Relaxed structures from a DFT study of a neutral Sn atom on Si's site in clean Si(001)-2×1, calculated in a cell of four dimers

They can include metastable forms and reference structures, such as a clean host or a free molecule. Learned potentials proposed many of the starting structures, and made any amorphous part.

A slab (H16Si111Sn), relaxed in r2SCAN+rVV10 with the first 32 atoms held:
128
Lattice="10.8716 0 0 0 10.8716 0 0 0 32.5" pbc="T T F"
H 3.276 0.558 6
H 8.711 0.558 6
H 4.878 2.16 6
H 10.314 2.16 6
H 0.558 3.276 6
H 5.994 3.276 6
H 2.16 4.878 6
H 7.596 4.878 6
H 3.276 5.994 6
H 8.711 5.994 6
H 4.878 7.596 6
H 10.314 7.596 6
H 0.558 8.711 6
H 5.994 8.711 6
H 2.16 10.314 6
H 7.596 10.314 6
Si 4.077 1.359 6.968
Si 9.513 1.359 6.968
Si 1.359 4.077 6.968
Si 6.795 4.077 6.968
Si 4.077 6.795 6.968
Si 9.513 6.795 6.968
Si 1.359 9.513 6.968
Si 6.795 9.513 6.968
Si 0 0 8.327
Si 5.436 0 8.327
Si 2.718 2.718 8.327
Si 8.154 2.718 8.327
Si 0 5.436 8.327
Si 5.436 5.436 8.327
Si 2.718 8.154 8.327
Si 8.154 8.154 8.327
Si 1.359 1.359 9.679
Si 6.795 1.359 9.688
Si 4.077 4.077 9.688
Si 9.514 4.077 9.679
Si 1.359 6.795 9.688
Si 6.794 6.795 9.679
Si 4.077 9.513 9.679
Si 9.513 9.512 9.688
Si 2.718 0 11.033
Si 8.154 0 11.049
Si 0.001 2.718 11.034
Si 2.718 5.436 11.049
Si 8.154 5.436 11.03
Si 5.435 8.154 11.034
Si 5.436 2.718 11.05
Si 0 8.154 11.05
Si 4.07 1.352 12.4
Si 9.52 1.365 12.399
Si 1.354 4.07 12.4
Si 6.804 4.084 12.398
Si 4.082 6.802 12.4
Si 9.503 6.787 12.398
Si 1.366 9.52 12.4
Si 6.788 9.506 12.399
Si 0.012 0.013 13.759
Si 2.712 2.71 13.76
Si 8.163 2.726 13.758
Si 10.855 5.421 13.755
Si 5.452 5.45 13.755
Si 8.145 8.146 13.758
Si 2.724 8.162 13.76
Si 5.424 10.859 13.759
Si 1.362 1.363 15.148
Si 6.793 1.357 15.085
Si 4.089 4.08 15.082
Si 9.512 4.071 15.149
Si 1.347 6.792 15.082
Si 6.795 6.8 15.149
Si 4.075 9.509 15.148
Si 9.514 9.515 15.086
Si 8.154 0.001 16.431
Si 5.442 2.719 16.436
Si 2.718 5.436 16.414
Si 10.865 8.153 16.436
Si 2.718 0 16.517
Si 0.002 2.717 16.526
Si 8.154 5.436 16.514
Si 5.434 8.154 16.526
Si 9.484 1.318 17.839
Si 4.11 1.39 17.831
Si 6.772 4.048 17.837
Si 1.409 4.11 17.826
Si 4.028 6.761 17.826
Si 9.535 6.823 17.837
Si 1.326 9.481 17.831
Si 6.825 9.553 17.838
Si 5.492 0.069 19.202
Si 2.758 2.746 19.195
Si 8.13 2.685 19.197
Si 5.35 5.361 19.175
Si 0.086 5.51 19.175
Si 2.679 8.126 19.196
Si 8.177 8.187 19.197
Si 10.817 10.802 19.202
Si 1.362 1.329 20.419
Si 9.641 4.028 20.367
Si 6.661 6.849 20.365
Si 4.07 9.547 20.42
Si 6.814 1.387 20.69
Si 4.062 4.052 20.692
Si 1.376 6.818 20.692
Si 9.495 9.483 20.69
Si 2.716 0.002 21.76
Si 0.048 2.687 21.754
Si 5.384 8.188 21.755
Sn 8.15 5.44 21.879
Si 8.155 -0.001 22.07
Si 5.42 2.696 22.12
Si 2.719 5.435 22.082
Si 0.018 8.172 22.12
Si 4.086 1.151 23.32
Si 9.636 1.42 23.267
Si 1.227 4.047 23.313
Si 4.212 6.819 23.315
Si 6.676 9.447 23.266
Si 1.355 9.717 23.318
Si 6.637 4.111 23.604
Si 9.676 6.755 23.606
Si 2.033 1.989 24.045
Si 3.408 8.877 24.045
Si 8.769 3.436 24.113
Si 7.544 7.43 24.11
Si 0.402 0.489 24.753
Si 5.039 10.377 24.753
Si 10.485 4.907 24.864
Si 5.828 5.958 24.863

A slab (H16Si111Sn), relaxed in r2SCAN+rVV10 with the first 32 atoms held:
128
Lattice="10.8716 0 0 0 10.8716 0 0 0 32.5" pbc="T T F"
H 3.276 0.558 6
H 8.711 0.558 6
H 4.878 2.16 6
H 10.314 2.16 6
H 0.558 3.276 6
H 5.994 3.276 6
H 2.16 4.878 6
H 7.596 4.878 6
H 3.276 5.994 6
H 8.711 5.994 6
H 4.878 7.596 6
H 10.314 7.596 6
H 0.558 8.711 6
H 5.994 8.711 6
H 2.16 10.314 6
H 7.596 10.314 6
Si 4.077 1.359 6.968
Si 9.513 1.359 6.968
Si 1.359 4.077 6.968
Si 6.795 4.077 6.968
Si 4.077 6.795 6.968
Si 9.513 6.795 6.968
Si 1.359 9.513 6.968
Si 6.795 9.513 6.968
Si 0 0 8.327
Si 5.436 0 8.327
Si 2.718 2.718 8.327
Si 8.154 2.718 8.327
Si 0 5.436 8.327
Si 5.436 5.436 8.327
Si 2.718 8.154 8.327
Si 8.154 8.154 8.327
Si 1.359 1.359 9.681
Si 6.794 1.359 9.688
Si 4.077 4.077 9.683
Si 9.512 4.077 9.681
Si 1.359 6.794 9.688
Si 6.795 6.795 9.681
Si 4.077 9.512 9.681
Si 9.513 9.513 9.686
Si 2.717 0 11.037
Si 8.154 -0.001 11.048
Si 0 2.717 11.037
Si 5.433 2.721 11.045
Si 2.721 5.433 11.045
Si 8.154 5.436 11.037
Si -0.001 8.154 11.048
Si 5.436 8.154 11.037
Si 4.07 1.358 12.398
Si 9.518 1.362 12.401
Si 1.358 4.07 12.398
Si 6.795 4.083 12.398
Si 4.083 6.795 12.398
Si 9.508 6.791 12.401
Si 1.362 9.518 12.401
Si 6.791 9.508 12.401
Si 0.004 0.004 13.764
Si 5.431 0.002 13.753
Si 2.705 2.705 13.763
Si 8.157 2.728 13.752
Si 0.002 5.431 13.752
Si 5.442 5.442 13.764
Si 8.143 8.144 13.763
Si 2.728 8.157 13.752
Si 1.353 1.353 15.15
Si 6.798 1.363 15.097
Si 4.073 4.072 15.096
Si 9.516 4.08 15.12
Si 1.363 6.798 15.097
Si 6.793 6.794 15.149
Si 4.08 9.516 15.12
Si 9.508 9.509 15.103
Si 5.435 2.718 16.446
Si 2.718 5.434 16.446
Si 8.151 0.001 16.452
Si 10.849 2.718 16.502
Si 8.176 5.435 16.5
Si 0 8.151 16.452
Si 5.435 8.176 16.5
Si 2.718 10.849 16.502
Si 4.104 1.354 17.818
Si 6.8 4.048 17.816
Si 1.355 4.104 17.818
Si 4.049 6.799 17.816
Si 9.481 1.332 17.851
Si 9.542 6.822 17.852
Si 1.331 9.482 17.851
Si 6.821 9.542 17.852
Si 2.689 2.688 19.112
Si 5.506 5.505 19.106
Si 5.458 0.023 19.218
Si 8.094 2.66 19.217
Si 0.022 5.457 19.216
Si 2.66 8.094 19.214
Si 8.223 8.224 19.217
Si 10.835 10.836 19.216
Si 1.356 1.357 20.457
Si 9.49 4.054 20.456
Si 6.839 6.838 20.462
Si 4.053 9.49 20.455
Si 6.795 1.315 20.701
Sn 4.108 4.102 20.709
Si 1.315 6.794 20.697
Si 9.532 9.536 20.696
Si 2.726 0.003 21.792
Si 0.003 2.726 21.793
Si 8.15 5.424 21.797
Si 5.422 8.148 21.795
Si 10.86 8.166 22.098
Si 8.165 10.863 22.105
Si 5.536 2.617 22.222
Si 2.619 5.532 22.213
Si 9.519 1.524 23.347
Si 9.36 6.782 23.339
Si 6.775 9.359 23.339
Si 1.518 9.518 23.341
Si 3.933 1.32 23.377
Si 1.328 3.93 23.373
Si 6.988 4.07 23.389
Si 4.068 6.981 23.384
Si 0.707 0.707 24.073
Si 10.155 4.73 24.125
Si 6.127 6.127 24.088
Si 4.714 10.136 24.124
Si 2.274 2.271 24.801
Si 8.613 3.152 24.849
Si 7.697 7.699 24.772
Si 3.133 8.595 24.844

A slab (H16Si111Sn), relaxed in r2SCAN+rVV10 with the first 32 atoms held:
128
Lattice="10.8716 0 0 0 10.8716 0 0 0 32.5" pbc="T T F"
H 3.276 0.558 6
H 8.711 0.558 6
H 4.878 2.16 6
H 10.314 2.16 6
H 0.558 3.276 6
H 5.994 3.276 6
H 2.16 4.878 6
H 7.596 4.878 6
H 3.276 5.994 6
H 8.711 5.994 6
H 4.878 7.596 6
H 10.314 7.596 6
H 0.558 8.711 6
H 5.994 8.711 6
H 2.16 10.314 6
H 7.596 10.314 6
Si 4.077 1.359 6.968
Si 9.513 1.359 6.968
Si 1.359 4.077 6.968
Si 6.795 4.077 6.968
Si 4.077 6.795 6.968
Si 9.513 6.795 6.968
Si 1.359 9.513 6.968
Si 6.795 9.513 6.968
Si 0 0 8.327
Si 5.436 0 8.327
Si 2.718 2.718 8.327
Si 8.154 2.718 8.327
Si 0 5.436 8.327
Si 5.436 5.436 8.327
Si 2.718 8.154 8.327
Si 8.154 8.154 8.327
Si 1.359 1.359 9.681
Si 6.795 1.359 9.688
Si 4.077 4.077 9.683
Si 9.513 4.077 9.681
Si 1.359 6.795 9.688
Si 6.795 6.795 9.681
Si 4.077 9.513 9.681
Si 9.513 9.513 9.686
Si 2.717 0 11.037
Si 8.155 -0.001 11.048
Si 0 2.717 11.037
Si 5.433 2.721 11.045
Si 2.721 5.433 11.045
Si 8.154 5.437 11.037
Si -0.001 8.155 11.048
Si 5.437 8.154 11.037
Si 4.07 1.358 12.398
Si 9.517 1.363 12.401
Si 1.358 4.07 12.398
Si 6.795 4.083 12.398
Si 4.083 6.795 12.398
Si 9.508 6.791 12.402
Si 1.363 9.517 12.401
Si 6.791 9.508 12.401
Si 0.01 0.01 13.763
Si 2.711 2.711 13.764
Si 8.151 2.722 13.752
Si 5.448 5.448 13.763
Si 10.868 5.426 13.752
Si 8.15 8.15 13.764
Si 2.722 8.151 13.752
Si 5.426 10.868 13.752
Si 1.36 1.36 15.149
Si 6.791 1.356 15.097
Si 4.081 4.081 15.096
Si 9.509 4.074 15.12
Si 1.356 6.791 15.097
Si 6.8 6.8 15.15
Si 4.074 9.509 15.12
Si 9.517 9.517 15.102
Si 5.436 2.718 16.446
Si 2.719 5.435 16.446
Si 8.152 0.002 16.452
Si 10.849 2.718 16.5
Si 8.176 5.436 16.502
Si 0.002 8.153 16.452
Si 5.436 8.176 16.502
Si 2.719 10.849 16.5
Si 4.105 1.353 17.816
Si 6.799 4.049 17.818
Si 1.354 4.104 17.815
Si 4.05 6.799 17.818
Si 9.483 1.332 17.852
Si 9.543 6.822 17.851
Si 1.332 9.483 17.852
Si 6.822 9.544 17.851
Si 2.648 2.647 19.105
Si 5.465 5.464 19.112
Si 5.493 0.059 19.216
Si 8.13 2.696 19.218
Si 0.059 5.493 19.215
Si 2.697 8.131 19.216
Si 8.189 8.19 19.216
Si 10.801 10.801 19.217
Si 1.315 1.314 20.461
Si 9.535 4.1 20.455
Si 6.796 6.797 20.457
Si 4.099 9.535 20.456
Si 6.838 1.358 20.701
Sn 4.05 4.047 20.708
Si 1.359 6.839 20.698
Si 9.49 9.492 20.696
Si 2.729 0.004 21.797
Si 0.005 2.731 21.795
Si 8.15 5.427 21.792
Si 5.426 8.15 21.792
Si 10.859 8.164 22.099
Si 8.163 10.859 22.104
Si 5.536 2.618 22.22
Si 2.621 5.535 22.215
Si 9.667 1.375 23.339
Si 9.506 6.634 23.342
Si 6.629 9.506 23.345
Si 1.373 9.666 23.339
Si 4.085 1.165 23.388
Si 1.171 4.084 23.385
Si 6.831 4.221 23.375
Si 4.223 6.827 23.374
Si 2.027 2.026 24.087
Si 8.885 3.436 24.12
Si 7.446 7.446 24.071
Si 3.426 8.873 24.126
Si 0.456 0.456 24.773
Si 10.425 5.015 24.845
Si 5.881 5.88 24.801
Si 5.005 10.414 24.849

A slab (H16Si111Sn), relaxed in r2SCAN+rVV10 with the first 32 atoms held:
128
Lattice="10.8716 0 0 0 10.8716 0 0 0 32.5" pbc="T T F"
H 3.276 0.558 6
H 8.711 0.558 6
H 4.878 2.16 6
H 10.314 2.16 6
H 0.558 3.276 6
H 5.994 3.276 6
H 2.16 4.878 6
H 7.596 4.878 6
H 3.276 5.994 6
H 8.711 5.994 6
H 4.878 7.596 6
H 10.314 7.596 6
H 0.558 8.711 6
H 5.994 8.711 6
H 2.16 10.314 6
H 7.596 10.314 6
Si 4.077 1.359 6.968
Si 9.513 1.359 6.968
Si 1.359 4.077 6.968
Si 6.795 4.077 6.968
Si 4.077 6.795 6.968
Si 9.513 6.795 6.968
Si 1.359 9.513 6.968
Si 6.795 9.513 6.968
Si 0 0 8.327
Si 5.436 0 8.327
Si 2.718 2.718 8.327
Si 8.154 2.718 8.327
Si 0 5.436 8.327
Si 5.436 5.436 8.327
Si 2.718 8.154 8.327
Si 8.154 8.154 8.327
Si 1.359 1.359 9.678
Si 6.795 1.359 9.689
Si 4.077 4.077 9.689
Si 9.512 4.077 9.68
Si 1.359 6.795 9.689
Si 6.795 6.795 9.676
Si 4.077 9.512 9.68
Si 9.513 9.513 9.689
Si 2.717 0.001 11.033
Si 0.001 2.717 11.033
Si 8.151 5.439 11.031
Si 5.439 8.152 11.031
Si 8.154 0 11.051
Si 5.435 2.718 11.051
Si 2.718 5.435 11.051
Si 0.001 8.154 11.051
Si 4.068 1.351 12.401
Si 9.52 1.366 12.402
Si 1.351 4.068 12.401
Si 6.799 4.089 12.397
Si 4.089 6.799 12.397
Si 9.503 6.789 12.398
Si 1.366 9.52 12.402
Si 6.789 9.503 12.398
Si 0.008 0.008 13.762
Si 2.705 2.704 13.762
Si 8.167 2.74 13.752
Si 5.441 5.441 13.764
Si 10.858 5.427 13.754
Si 8.142 8.142 13.762
Si 2.74 8.167 13.752
Si 5.427 10.858 13.754
Si 6.795 1.368 15.066
Si 4.07 4.071 15.096
Si 1.367 6.796 15.066
Si 6.792 6.791 15.149
Si 9.51 9.511 15.094
Si 1.356 1.355 15.153
Si 9.513 4.083 15.152
Si 4.083 9.513 15.152
Si 8.149 0.022 16.419
Si 5.435 2.701 16.43
Si 2.699 5.435 16.429
Si 0.022 8.15 16.419
Si 10.87 2.719 16.524
Si 8.15 5.439 16.527
Si 5.439 8.149 16.526
Si 2.72 10.869 16.524
Si 9.477 1.333 17.84
Si 4.106 1.383 17.849
Si 6.762 4.026 17.828
Si 1.384 4.105 17.849
Si 4.025 6.76 17.826
Si 9.572 6.826 17.818
Si 1.334 9.477 17.842
Si 6.826 9.571 17.818
Si 5.319 5.32 19.145
Si 8.328 8.327 19.112
Si 5.462 0.021 19.214
Si 8.09 2.657 19.21
Si 2.764 2.763 19.211
Si 0.021 5.462 19.213
Si 2.658 8.088 19.21
Si 10.853 10.853 19.195
Si 1.364 1.372 20.433
Si 9.51 4.031 20.448
Si 4.023 9.517 20.448
Sn 6.836 6.848 20.475
Si 6.774 1.335 20.69
Si 4.071 4.067 20.699
Si 1.338 6.77 20.69
Si 9.566 9.563 20.694
Si 2.683 0.009 21.763
Si 0.003 2.692 21.765
Si 8.255 5.318 21.924
Si 5.309 8.268 21.929
Si 8.155 0.003 22.098
Si 5.441 2.708 22.1
Si 2.712 5.436 22.101
Si 0.006 8.15 22.098
Si 3.921 1.321 23.294
Si 9.513 1.522 23.331
Si 1.335 3.911 23.301
Si 1.526 9.504 23.333
Si 6.946 4.028 23.41
Si 9.405 6.799 23.415
Si 4.034 6.938 23.409
Si 6.814 9.397 23.422
Si 0.702 0.693 24.04
Si 10.168 4.73 24.115
Si 6.117 6.109 24.09
Si 4.743 10.153 24.111
Si 2.272 2.257 24.748
Si 7.689 7.676 24.795
Si 8.612 3.116 24.873
Si 3.121 8.603 24.875

A slab (H16Si111Sn), relaxed in r2SCAN+rVV10 with the first 32 atoms held:
128
Lattice="10.8716 0 0 0 10.8716 0 0 0 32.5" pbc="T T F"
H 3.276 0.558 6
H 8.711 0.558 6
H 4.878 2.16 6
H 10.314 2.16 6
H 0.558 3.276 6
H 5.994 3.276 6
H 2.16 4.878 6
H 7.596 4.878 6
H 3.276 5.994 6
H 8.711 5.994 6
H 4.878 7.596 6
H 10.314 7.596 6
H 0.558 8.711 6
H 5.994 8.711 6
H 2.16 10.314 6
H 7.596 10.314 6
Si 4.077 1.359 6.968
Si 9.513 1.359 6.968
Si 1.359 4.077 6.968
Si 6.795 4.077 6.968
Si 4.077 6.795 6.968
Si 9.513 6.795 6.968
Si 1.359 9.513 6.968
Si 6.795 9.513 6.968
Si 0 0 8.327
Si 5.436 0 8.327
Si 2.718 2.718 8.327
Si 8.154 2.718 8.327
Si 0 5.436 8.327
Si 5.436 5.436 8.327
Si 2.718 8.154 8.327
Si 8.154 8.154 8.327
Si 1.359 1.359 9.678
Si 6.795 1.359 9.689
Si 4.076 4.076 9.689
Si 9.513 4.077 9.68
Si 1.359 6.795 9.689
Si 6.794 6.794 9.676
Si 4.077 9.513 9.68
Si 9.513 9.513 9.689
Si 2.717 0.001 11.033
Si 0.001 2.717 11.033
Si 8.151 5.438 11.031
Si 5.438 8.151 11.031
Si 8.155 0 11.051
Si 5.435 2.718 11.051
Si 2.718 5.435 11.051
Si 0 8.155 11.051
Si 4.069 1.352 12.402
Si 9.521 1.367 12.401
Si 1.352 4.069 12.401
Si 6.8 4.087 12.398
Si 4.087 6.8 12.398
Si 9.501 6.79 12.397
Si 1.367 9.521 12.401
Si 6.79 9.501 12.397
Si 0.014 0.014 13.762
Si 2.71 2.71 13.762
Si 8.162 2.732 13.754
Si 5.448 5.447 13.762
Si 10.85 5.423 13.752
Si 8.149 8.149 13.764
Si 2.731 8.163 13.754
Si 5.423 10.85 13.752
Si 6.793 1.351 15.066
Si 4.079 4.08 15.094
Si 1.35 6.794 15.066
Si 6.798 6.798 15.149
Si 9.519 9.52 15.096
Si 1.363 1.362 15.153
Si 9.507 4.076 15.152
Si 4.077 9.506 15.152
Si 8.155 0.019 16.429
Si 5.439 2.696 16.419
Si 2.696 5.441 16.419
Si 0.017 8.155 16.43
Si -0.001 2.72 16.524
Si 8.151 5.44 16.526
Si 5.441 8.15 16.526
Si 2.721 10.87 16.524
Si 9.484 1.335 17.849
Si 4.113 1.384 17.842
Si 6.764 4.018 17.818
Si 1.385 4.113 17.841
Si 4.018 6.763 17.818
Si 9.564 6.828 17.829
Si 1.335 9.483 17.849
Si 6.83 9.564 17.826
Si 5.262 5.261 19.111
Si 8.269 8.27 19.145
Si 5.502 0.06 19.21
Si 2.736 2.737 19.195
Si 8.128 2.697 19.214
Si 0.061 5.5 19.211
Si 2.697 8.128 19.214
Si 10.827 10.825 19.21
Si 1.346 1.354 20.432
Si 9.558 4.081 20.449
Si 4.073 9.567 20.448
Sn 6.74 6.753 20.475
Si 6.821 1.38 20.69
Si 4.027 4.023 20.693
Si 1.384 6.816 20.69
Si 9.522 9.519 20.698
Si 2.708 0.037 21.763
Si 0.025 2.714 21.764
Si 8.27 5.336 21.925
Si 5.321 8.281 21.929
Si 8.155 0.005 22.1
Si 5.439 2.712 22.097
Si 2.716 5.434 22.098
Si 0.01 8.149 22.1
Si 4.086 1.191 23.332
Si 9.68 1.383 23.3
Si 1.197 4.076 23.33
Si 1.397 9.669 23.294
Si 6.79 4.184 23.415
Si 9.563 6.645 23.41
Si 4.192 6.774 23.422
Si 6.653 9.555 23.409
Si 2.026 2.015 24.04
Si 8.86 3.422 24.114
Si 7.48 7.472 24.09
Si 3.437 8.846 24.109
Si 0.461 0.446 24.749
Si 5.913 5.9 24.797
Si 10.474 4.976 24.871
Si 4.987 10.466 24.874

A slab (H16Si111Sn), relaxed in r2SCAN+rVV10 with the first 32 atoms held:
128
Lattice="10.8716 0 0 0 10.8716 0 0 0 32.5" pbc="T T F"
H 3.276 0.558 6
H 8.711 0.558 6
H 4.878 2.16 6
H 10.314 2.16 6
H 0.558 3.276 6
H 5.994 3.276 6
H 2.16 4.878 6
H 7.596 4.878 6
H 3.276 5.994 6
H 8.711 5.994 6
H 4.878 7.596 6
H 10.314 7.596 6
H 0.558 8.711 6
H 5.994 8.711 6
H 2.16 10.314 6
H 7.596 10.314 6
Si 4.077 1.359 6.968
Si 9.513 1.359 6.968
Si 1.359 4.077 6.968
Si 6.795 4.077 6.968
Si 4.077 6.795 6.968
Si 9.513 6.795 6.968
Si 1.359 9.513 6.968
Si 6.795 9.513 6.968
Si 0 0 8.327
Si 5.436 0 8.327
Si 2.718 2.718 8.327
Si 8.154 2.718 8.327
Si 0 5.436 8.327
Si 5.436 5.436 8.327
Si 2.718 8.154 8.327
Si 8.154 8.154 8.327
Si 1.358 1.358 9.681
Si 6.794 1.362 9.686
Si 4.08 4.076 9.686
Si 9.509 4.078 9.679
Si 1.36 6.796 9.689
Si 6.796 6.791 9.679
Si 4.076 9.512 9.681
Si 9.514 9.514 9.689
Si 8.155 0.007 11.044
Si 10.864 2.717 11.03
Si 2.725 5.437 11.044
Si 8.155 5.437 11.04
Si 5.435 8.146 11.03
Si 2.716 10.87 11.039
Si 5.435 2.717 11.053
Si 0.001 8.155 11.053
Si 4.069 1.351 12.406
Si 9.517 1.367 12.407
Si 1.352 4.071 12.378
Si 6.8 4.083 12.405
Si 4.085 6.799 12.407
Si 9.509 6.791 12.406
Si 1.365 9.518 12.41
Si 6.789 9.506 12.378
Si 2.684 2.707 13.746
Si 0.016 5.43 13.748
Si 8.142 8.163 13.747
Si 5.43 10.844 13.747
Si 0.004 0.008 13.771
Si 8.164 2.732 13.768
Si 5.444 5.44 13.769
Si 2.732 8.164 13.77
Si 6.797 1.333 15.075
Si 4.042 4.073 15.075
Si 9.546 4.083 15.129
Si 1.366 6.798 15.106
Si 6.795 6.821 15.13
Si 9.508 9.512 15.105
Si 1.354 1.356 15.159
Si 4.082 9.513 15.159
Si 5.338 2.622 16.359
Si 8.25 5.532 16.44
Si 8.15 -0.001 16.459
Si 0 2.718 16.535
Si 2.718 5.434 16.462
Si 0.016 8.171 16.458
Si 5.437 8.153 16.535
Si 2.707 10.859 16.535
Si 9.51 1.302 17.86
Si 4.081 1.362 17.86
Sn 6.766 4.049 17.873
Si 1.386 4.103 17.859
Si 4.024 6.792 17.864
Si 9.57 6.851 17.859
Si 1.335 9.486 17.866
Si 6.821 9.54 17.858
Si 5.463 0.022 19.224
Si 2.775 2.779 19.222
Si 0.025 5.456 19.221
Si 2.649 8.105 19.23
Si 8.21 8.214 19.221
Si 10.859 10.836 19.228
Si 8.194 2.55 19.331
Si 5.311 5.516 19.338
Si 1.373 1.391 20.467
Si 9.518 4.056 20.496
Si 6.809 6.861 20.505
Si 4.055 9.497 20.469
Si 6.777 1.295 20.742
Si 4.061 4.098 20.739
Si 1.336 6.765 20.707
Si 9.532 9.528 20.705
Si 2.709 0.006 21.79
Si 0.022 2.732 21.835
Si 8.142 5.435 21.795
Si 5.433 8.192 21.845
Si 5.435 2.712 22.107
Si 2.695 5.429 22.144
Si 10.869 8.145 22.105
Si 8.159 10.844 22.144
Si 3.932 1.33 23.335
Si 6.941 4.079 23.34
Si 9.367 6.763 23.341
Si 1.512 9.514 23.336
Si 9.522 1.508 23.357
Si 1.371 3.91 23.405
Si 4.073 6.95 23.362
Si 6.817 9.349 23.417
Si 0.71 0.697 24.095
Si 10.172 4.706 24.106
Si 6.132 6.133 24.093
Si 4.751 10.151 24.106
Si 2.304 2.241 24.827
Si 8.581 3.153 24.801
Si 7.728 7.667 24.821
Si 3.149 8.599 24.814

A slab (H16Si111Sn), relaxed in r2SCAN+rVV10 with the first 32 atoms held:
128
Lattice="10.8716 0 0 0 10.8716 0 0 0 32.5" pbc="T T F"
H 3.276 0.558 6
H 8.711 0.558 6
H 4.878 2.16 6
H 10.314 2.16 6
H 0.558 3.276 6
H 5.994 3.276 6
H 2.16 4.878 6
H 7.596 4.878 6
H 3.276 5.994 6
H 8.711 5.994 6
H 4.878 7.596 6
H 10.314 7.596 6
H 0.558 8.711 6
H 5.994 8.711 6
H 2.16 10.314 6
H 7.596 10.314 6
Si 4.077 1.359 6.968
Si 9.513 1.359 6.968
Si 1.359 4.077 6.968
Si 6.795 4.077 6.968
Si 4.077 6.795 6.968
Si 9.513 6.795 6.968
Si 1.359 9.513 6.968
Si 6.795 9.513 6.968
Si 0 0 8.327
Si 5.436 0 8.327
Si 2.718 2.718 8.327
Si 8.154 2.718 8.327
Si 0 5.436 8.327
Si 5.436 5.436 8.327
Si 2.718 8.154 8.327
Si 8.154 8.154 8.327
Si 1.358 1.358 9.681
Si 6.794 1.363 9.686
Si 4.08 4.076 9.686
Si 9.509 4.078 9.679
Si 1.36 6.796 9.689
Si 6.796 6.791 9.679
Si 4.076 9.512 9.681
Si 9.514 9.513 9.689
Si 8.155 0.007 11.044
Si 10.864 2.717 11.03
Si 2.725 5.437 11.044
Si 8.155 5.437 11.04
Si 5.435 8.146 11.03
Si 2.717 10.87 11.039
Si 5.435 2.717 11.053
Si 0.001 8.155 11.053
Si 4.069 1.351 12.406
Si 9.517 1.367 12.407
Si 1.353 4.071 12.378
Si 6.801 4.082 12.405
Si 4.085 6.799 12.407
Si 9.509 6.792 12.406
Si 1.365 9.518 12.41
Si 6.789 9.506 12.378
Si 2.69 2.713 13.747
Si 0.009 5.424 13.747
Si 8.147 8.169 13.748
Si 5.425 10.837 13.746
Si 0.01 0.014 13.77
Si 8.158 2.727 13.769
Si 5.45 5.446 13.768
Si 2.726 8.158 13.77
Si 6.79 1.324 15.074
Si 4.051 4.079 15.074
Si 9.539 4.077 15.13
Si 1.358 6.79 15.105
Si 6.801 6.828 15.129
Si 9.516 9.52 15.106
Si 1.36 1.363 15.159
Si 4.074 9.507 15.159
Si 5.339 2.62 16.359
Si 8.25 5.532 16.44
Si 8.152 0 16.461
Si 0 2.719 16.535
Si 2.717 5.433 16.459
Si 0.016 8.17 16.458
Si 5.437 8.153 16.535
Si 2.706 10.86 16.535
Si 9.51 1.306 17.864
Si 4.08 1.362 17.86
Sn 6.767 4.047 17.872
Si 1.387 4.103 17.858
Si 4.021 6.792 17.861
Si 9.569 6.852 17.859
Si 1.333 9.488 17.865
Si 6.821 9.54 17.858
Si 5.498 0.057 19.222
Si 2.739 2.745 19.224
Si 0.062 5.491 19.22
Si 2.683 8.141 19.228
Si 8.174 8.179 19.221
Si 10.824 10.802 19.23
Si 8.234 2.593 19.337
Si 5.269 5.475 19.331
Si 1.34 1.341 20.469
Si 9.576 4.094 20.504
Si 6.771 6.803 20.496
Si 4.106 9.531 20.467
Si 6.816 1.343 20.739
Si 4.014 4.058 20.742
Si 1.376 6.813 20.705
Si 9.484 9.489 20.706
Si 0.034 2.72 21.844
Si 8.151 5.429 21.794
Si 5.447 8.18 21.835
Si 2.721 10.868 21.79
Si 5.431 2.716 22.107
Si 2.692 5.439 22.144
Si 10.864 8.149 22.104
Si 8.148 10.847 22.144
Si 4.052 1.212 23.338
Si 6.801 4.221 23.337
Si 9.485 6.647 23.343
Si 1.365 9.662 23.333
Si 9.67 1.352 23.362
Si 1.198 4.095 23.415
Si 4.229 6.8 23.358
Si 6.63 9.522 23.405
Si 2.002 2.029 24.107
Si 8.855 3.41 24.09
Si 7.429 7.452 24.107
Si 3.418 8.858 24.094
Si 0.45 0.427 24.807
Si 10.388 5.006 24.82
Si 5.875 5.86 24.799
Si 4.96 10.453 24.827
